Relaxed structures: P42/mnm MgF2(100) on F-43m GaAs(100)

7 cells of MgF2(100) on 6 of GaAs(100), with [01-1] along [001]; the film is strained by +3.4% and −4.7% in the plane and +0.4% along its normal. The learned potential PET-MAD placed the film on the substrate, for up to three pairs of terminations. DFT then relaxed up to 6 Å on each side of the interface, with the rest of the substrate held and the rest of the film rigid, and the same atoms of each slab alone.

The strained slab of P42/mnm MgF2(100) alone (112 F and 56 Mg atoms), relaxed in r2SCAN+rVV10:
168
Lattice="3.9949 3.9949 0 -11.9848 11.9848 0 0 0 32" pbc="T T F"
F -0.665 1.72 6.902
F -1.236 4.573 6.902
F -1.809 7.427 6.903
F -6.942 9.139 6.901
F -2.376 10.281 6.902
F -7.514 11.992 6.902
F -8.084 14.846 6.902
Mg 0.222 0.417 7.903
Mg -0.348 3.27 7.903
Mg -0.92 6.124 7.903
Mg -6.055 7.836 7.903
Mg -1.49 8.977 7.903
Mg -6.626 10.689 7.903
Mg -7.197 13.543 7.903
F 1.006 2.074 8.751
F 0.434 4.928 8.751
F -4.702 6.64 8.751
F -0.136 7.782 8.75
F -5.273 9.494 8.751
F -10.409 11.206 8.751
F -5.843 12.347 8.75
F -1.623 2.907 9.341
F 2.943 4.048 9.341
F -2.193 5.76 9.341
F -7.33 7.473 9.34
F -2.764 8.614 9.341
F -7.901 10.326 9.34
F -8.471 13.18 9.341
Mg 2.275 2.414 10.225
Mg -2.861 4.126 10.225
Mg 1.704 5.268 10.224
Mg -3.432 6.98 10.225
Mg -8.568 8.692 10.224
Mg -4.003 9.833 10.225
Mg -9.139 11.545 10.225
F 1.056 3.636 11.135
F -4.08 5.348 11.135
F 0.485 6.49 11.134
F -4.651 8.202 11.135
F -9.787 9.914 11.135
F -5.222 11.055 11.135
F -10.358 12.767 11.135
F -0.937 1.638 11.634
F -1.508 4.492 11.635
F -2.079 7.345 11.635
F -7.215 9.058 11.634
F -2.649 10.199 11.635
F -7.786 11.911 11.634
F -8.356 14.765 11.635
Mg 0.272 0.416 12.549
Mg -0.299 3.269 12.549
Mg -0.869 6.123 12.549
Mg -6.006 7.835 12.549
Mg -1.44 8.976 12.549
Mg -6.576 10.688 12.549
Mg -7.147 13.542 12.549
F 0.902 2.043 13.465
F 0.331 4.896 13.465
F -4.805 6.608 13.465
F -0.239 7.75 13.465
F -5.376 9.462 13.465
F -10.512 11.174 13.465
F -5.946 12.316 13.465
F -1.666 2.898 13.933
F 2.9 4.04 13.933
F -2.237 5.752 13.933
F -7.373 7.464 13.933
F -2.808 8.605 13.933
F -7.944 10.318 13.933
F -8.515 13.171 13.933
Mg 2.27 2.413 14.85
Mg -2.866 4.125 14.85
Mg 1.699 5.266 14.85
Mg -3.437 6.978 14.85
Mg -8.573 8.69 14.85
Mg -4.008 9.832 14.85
Mg -9.144 11.544 14.85
F 1.07 3.638 15.768
F -4.066 5.35 15.768
F 0.5 6.491 15.768
F -4.637 8.204 15.768
F -9.773 9.916 15.768
F -5.208 11.057 15.768
F -10.344 12.769 15.768
F -0.93 1.642 16.237
F -1.5 4.495 16.237
F -2.071 7.349 16.237
F -7.207 9.061 16.237
F -2.642 10.202 16.237
F -7.778 11.914 16.237
F -8.349 14.768 16.237
Mg 0.272 0.416 17.153
Mg -0.299 3.269 17.153
Mg -0.869 6.123 17.153
Mg -6.006 7.835 17.153
Mg -1.44 8.976 17.153
Mg -6.576 10.688 17.153
Mg -7.147 13.542 17.153
F 0.902 2.043 18.07
F 0.331 4.896 18.07
F -4.805 6.608 18.07
F -0.239 7.75 18.07
F -5.376 9.462 18.07
F -10.512 11.174 18.07
F -5.946 12.316 18.07
F -1.666 2.898 18.537
F 2.9 4.04 18.537
F -2.237 5.752 18.537
F -7.373 7.464 18.537
F -2.808 8.605 18.537
F -7.944 10.318 18.537
F -8.515 13.171 18.537
Mg 2.27 2.413 19.454
Mg -2.866 4.125 19.454
Mg 1.699 5.266 19.454
Mg -3.437 6.978 19.454
Mg -8.573 8.69 19.454
Mg -4.008 9.832 19.454
Mg -9.144 11.544 19.454
F 1.065 3.635 20.373
F -4.071 5.347 20.373
F 0.494 6.489 20.373
F -4.642 8.201 20.373
F -9.779 9.913 20.373
F -5.213 11.054 20.373
F -10.349 12.766 20.373
F -0.942 1.637 20.865
F -1.513 4.491 20.865
F -2.084 7.344 20.865
F -7.22 9.056 20.865
F -2.654 10.198 20.865
F -7.791 11.91 20.865
F -8.361 14.764 20.865
Mg 0.276 0.414 21.77
Mg -0.295 3.268 21.77
Mg -0.866 6.122 21.77
Mg -6.002 7.834 21.77
Mg -1.436 8.975 21.77
Mg -6.573 10.687 21.77
Mg -7.143 13.541 21.77
F 0.939 2.048 22.666
F 0.368 4.902 22.666
F -4.768 6.614 22.666
F -0.202 7.755 22.666
F -5.339 9.467 22.666
F -10.475 11.18 22.666
F -5.909 12.321 22.666
F -1.566 2.931 23.247
F 2.999 4.072 23.247
F -2.137 5.784 23.247
F -7.273 7.496 23.247
F -2.708 8.638 23.247
F -7.844 10.35 23.247
F -8.415 13.204 23.247
Mg 2.218 2.416 24.096
Mg -2.918 4.128 24.096
Mg 1.647 5.269 24.096
Mg -3.489 6.981 24.096
Mg -8.625 8.693 24.096
Mg -4.06 9.835 24.096
Mg -9.196 11.547 24.096
F 1.348 3.721 25.12
F -3.789 5.433 25.12
F 0.777 6.574 25.12
F -4.359 8.287 25.12
F -9.496 9.999 25.12
F -4.93 11.14 25.12
F -10.066 12.852 25.12

The interface (48 As, 112 F, 48 Ga and 56 Mg atoms), relaxed in r2SCAN+rVV10:
264
Lattice="3.9949 3.9949 0 -11.9848 11.9848 0 0 0 56" pbc="T T F"
As 0.002 5.972 6.909
As -3.992 9.967 6.909
As -7.987 13.962 6.909
Ga -1.498 5.989 8.694
Ga 1.494 5.989 8.701
Ga -5.493 9.984 8.694
Ga -2.501 9.984 8.701
Ga -9.488 13.979 8.694
Ga -6.496 13.979 8.701
As -1.998 3.994 10.02
As 1.998 3.991 10.022
As -5.993 7.989 10.02
As -1.997 7.986 10.022
As -9.988 11.984 10.02
As -5.991 11.981 10.022
Ga 0 0.022 11.454
Ga -3.995 4.017 11.454
Ga -0.001 3.974 11.453
Ga -7.99 8.011 11.454
Ga -3.996 7.969 11.453
Ga -7.991 11.964 11.453
As 0 1.998 12.868
As -3.995 5.992 12.868
As 0 5.992 12.868
As -7.99 9.987 12.868
As -3.995 9.987 12.868
As -7.99 13.982 12.868
Ga -1.997 1.998 14.281
Ga 1.997 1.997 14.281
Ga -5.992 5.992 14.281
Ga -1.997 5.992 14.281
Ga -9.987 9.987 14.281
Ga -5.992 9.987 14.281
As -1.997 3.995 15.693
As 1.997 3.995 15.693
As -5.992 7.99 15.693
As -1.997 7.99 15.693
As -9.987 11.985 15.693
As -5.992 11.985 15.693
Ga 0 0 17.106
Ga -3.995 3.995 17.106
Ga 0 3.995 17.106
Ga -7.99 7.99 17.106
Ga -3.995 7.99 17.106
Ga -7.99 11.985 17.106
As 0 1.998 18.518
As -3.995 5.992 18.518
As 0 5.992 18.518
As -7.99 9.987 18.518
As -3.995 9.987 18.518
As -7.99 13.982 18.518
Ga -1.997 1.998 19.93
Ga 1.998 1.998 19.93
Ga -5.992 5.992 19.93
Ga -1.997 5.992 19.93
Ga -9.987 9.987 19.93
Ga -5.992 9.987 19.93
As -1.997 3.995 21.343
As 1.997 3.995 21.343
As -5.992 7.99 21.343
As -1.997 7.99 21.343
As -9.987 11.985 21.343
As -5.992 11.985 21.343
Ga 0 0 22.755
Ga -3.995 3.995 22.755
Ga 0 3.995 22.755
Ga -7.99 7.99 22.755
Ga -3.995 7.99 22.755
Ga -7.99 11.985 22.755
As -0.124 2.006 24.116
As -8.055 13.974 24.144
As -3.922 6 24.223
As -0.04 5.995 24.169
As -7.91 9.97 24.207
As -3.926 10.004 24.155
Ga 1.851 2.014 25.49
Ga -6.024 14.007 25.493
Ga 1.904 5.963 25.607
Ga -5.942 6.061 25.584
Ga -5.836 10.041 25.626
Ga -1.926 5.921 25.718
As -10.127 11.982 26.781
As 1.866 3.966 26.982
As -1.891 8.069 27.013
As -5.908 8.075 27.086
As -5.84 12.069 27.128
As -1.949 3.844 27.185
Ga -7.842 9.184 28.13
Ga -8.06 15.405 28.194
Ga 0.086 3.082 28.432
Ga -3.943 4.497 28.439
Ga -3.859 7.799 28.37
Ga -8.948 13.102 28.69
As -7.183 11.371 29.068
As 0.703 1.164 29.766
As -3.555 6.203 29.977
F -2.816 8.959 30.637
F 1.886 3.666 30.663
F -0.973 3.78 30.682
F -5.63 9.089 30.874
F -8.556 9.597 30.872
F 0.01 7.586 31.034
F -7.417 14.208 30.983
Mg -2.396 4.39 31.84
Mg -1.23 8.948 31.758
Mg -6.937 10.073 31.821
Mg 3.372 3.431 31.851
Mg 0.494 3.924 31.924
Mg -4.095 9.517 31.912
Mg -9.812 10.614 31.897
F -8.145 11.414 32.642
F -5.302 10.849 32.7
F -0.767 5.111 32.8
F -2.455 10.22 32.773
F -10.955 11.941 32.811
F 2.11 4.499 32.938
F -3.638 5.525 32.893
F 0.092 2.498 33.213
F -1.69 7.626 33.197
F -9.046 13.956 33.193
F -2.689 3.051 33.263
F -4.457 8.174 33.255
F -7.315 8.794 33.266
F -6.154 13.346 33.301
Mg -7.816 12.735 34.133
Mg -0.383 6.494 34.152
Mg -3.247 6.967 34.202
Mg -6.093 7.569 34.179
Mg -4.95 12.134 34.196
Mg -10.639 13.322 34.176
Mg -1.517 1.886 34.253
F -0.257 0.71 35.142
F 0.822 5.289 35.145
F -1.981 5.84 35.135
F -4.878 6.407 35.142
F -3.73 10.941 35.099
F -6.603 11.506 35.072
F -9.413 12.101 35.086
F -0.006 7.85 35.548
F 1.708 2.705 35.556
F -1.143 3.261 35.587
F -2.868 8.386 35.57
F -5.722 8.964 35.564
F -8.578 9.518 35.584
F -7.437 14.098 35.559
Mg 0.476 3.882 36.504
Mg -2.378 4.452 36.504
Mg -1.236 9.018 36.504
Mg -4.09 9.589 36.504
Mg -6.944 10.159 36.504
Mg -9.797 10.73 36.504
Mg -8.656 15.296 36.504
F 2.103 4.512 37.421
F -0.751 5.082 37.421
F -3.604 5.653 37.421
F -2.463 10.219 37.421
F -5.317 10.789 37.421
F -8.17 11.36 37.421
F -11.024 11.931 37.421
F 0.105 2.514 37.888
F -2.749 3.085 37.888
F -1.607 7.651 37.888
F -4.461 8.221 37.888
F -7.314 8.792 37.888
F -6.173 13.358 37.888
F -9.027 13.928 37.888
Mg -1.522 1.885 38.805
Mg -0.381 6.45 38.805
Mg -3.235 7.021 38.805
Mg -6.088 7.592 38.805
Mg -4.947 12.158 38.805
Mg -7.8 12.728 38.805
Mg -10.654 13.299 38.805
F -0.297 0.685 39.723
F 0.844 5.25 39.723
F -2.009 5.821 39.723
F -4.863 6.392 39.723
F -3.721 10.958 39.723
F -6.575 11.528 39.723
F -9.428 12.099 39.723
F 1.701 2.68 40.192
F -1.152 3.251 40.192
F -0.011 7.816 40.192
F -2.864 8.387 40.192
F -5.718 8.958 40.192
F -8.571 9.528 40.192
F -7.43 14.094 40.192
Mg 0.476 3.882 41.108
Mg -2.378 4.452 41.108
Mg -1.236 9.018 41.108
Mg -4.09 9.589 41.108
Mg -6.944 10.159 41.108
Mg -9.797 10.73 41.108
Mg -8.656 15.296 41.108
F 2.103 4.512 42.025
F -0.751 5.082 42.025
F -3.604 5.653 42.025
F -2.463 10.219 42.025
F -5.317 10.789 42.025
F -8.17 11.36 42.025
F -11.024 11.931 42.025
F 0.105 2.514 42.493
F -2.749 3.085 42.493
F -1.607 7.651 42.493
F -4.461 8.221 42.493
F -7.314 8.792 42.493
F -6.173 13.358 42.493
F -9.027 13.928 42.493
Mg -1.522 1.885 43.41
Mg -0.381 6.45 43.41
Mg -3.235 7.021 43.41
Mg -6.088 7.592 43.41
Mg -4.947 12.158 43.41
Mg -7.8 12.728 43.41
Mg -10.654 13.299 43.41
F -0.3 0.679 44.328
F 0.841 5.245 44.328
F -2.012 5.816 44.328
F -4.866 6.387 44.328
F -3.724 10.952 44.328
F -6.578 11.523 44.328
F -9.431 12.094 44.328
F 1.697 2.667 44.82
F -1.156 3.238 44.82
F -0.015 7.804 44.82
F -2.869 8.374 44.82
F -5.722 8.945 44.82
F -8.576 9.516 44.82
F -7.434 14.082 44.82
Mg 0.474 3.885 45.725
Mg -2.379 4.456 45.725
Mg -1.238 9.022 45.725
Mg -4.091 9.592 45.725
Mg -6.945 10.163 45.725
Mg -9.798 10.734 45.725
Mg -8.657 15.3 45.725
F 2.108 4.549 46.621
F -0.745 5.119 46.621
F -3.599 5.69 46.621
F -2.457 10.256 46.621
F -5.311 10.826 46.621
F -8.164 11.397 46.621
F -11.018 11.968 46.621
F 0.137 2.614 47.203
F -2.716 3.185 47.203
F -1.575 7.75 47.203
F -4.429 8.321 47.203
F -7.282 8.892 47.203
F -6.141 13.457 47.203
F -8.994 14.028 47.203
Mg -1.52 1.833 48.051
Mg -0.378 6.398 48.051
Mg -3.232 6.969 48.051
Mg -6.085 7.54 48.051
Mg -4.944 12.105 48.051
Mg -7.797 12.676 48.051
Mg -10.651 13.247 48.051
F -0.214 0.962 49.075
F 0.927 5.528 49.075
F -1.926 6.099 49.075
F -4.78 6.669 49.075
F -3.639 11.235 49.075
F -6.492 11.806 49.075
F -9.346 12.376 49.075
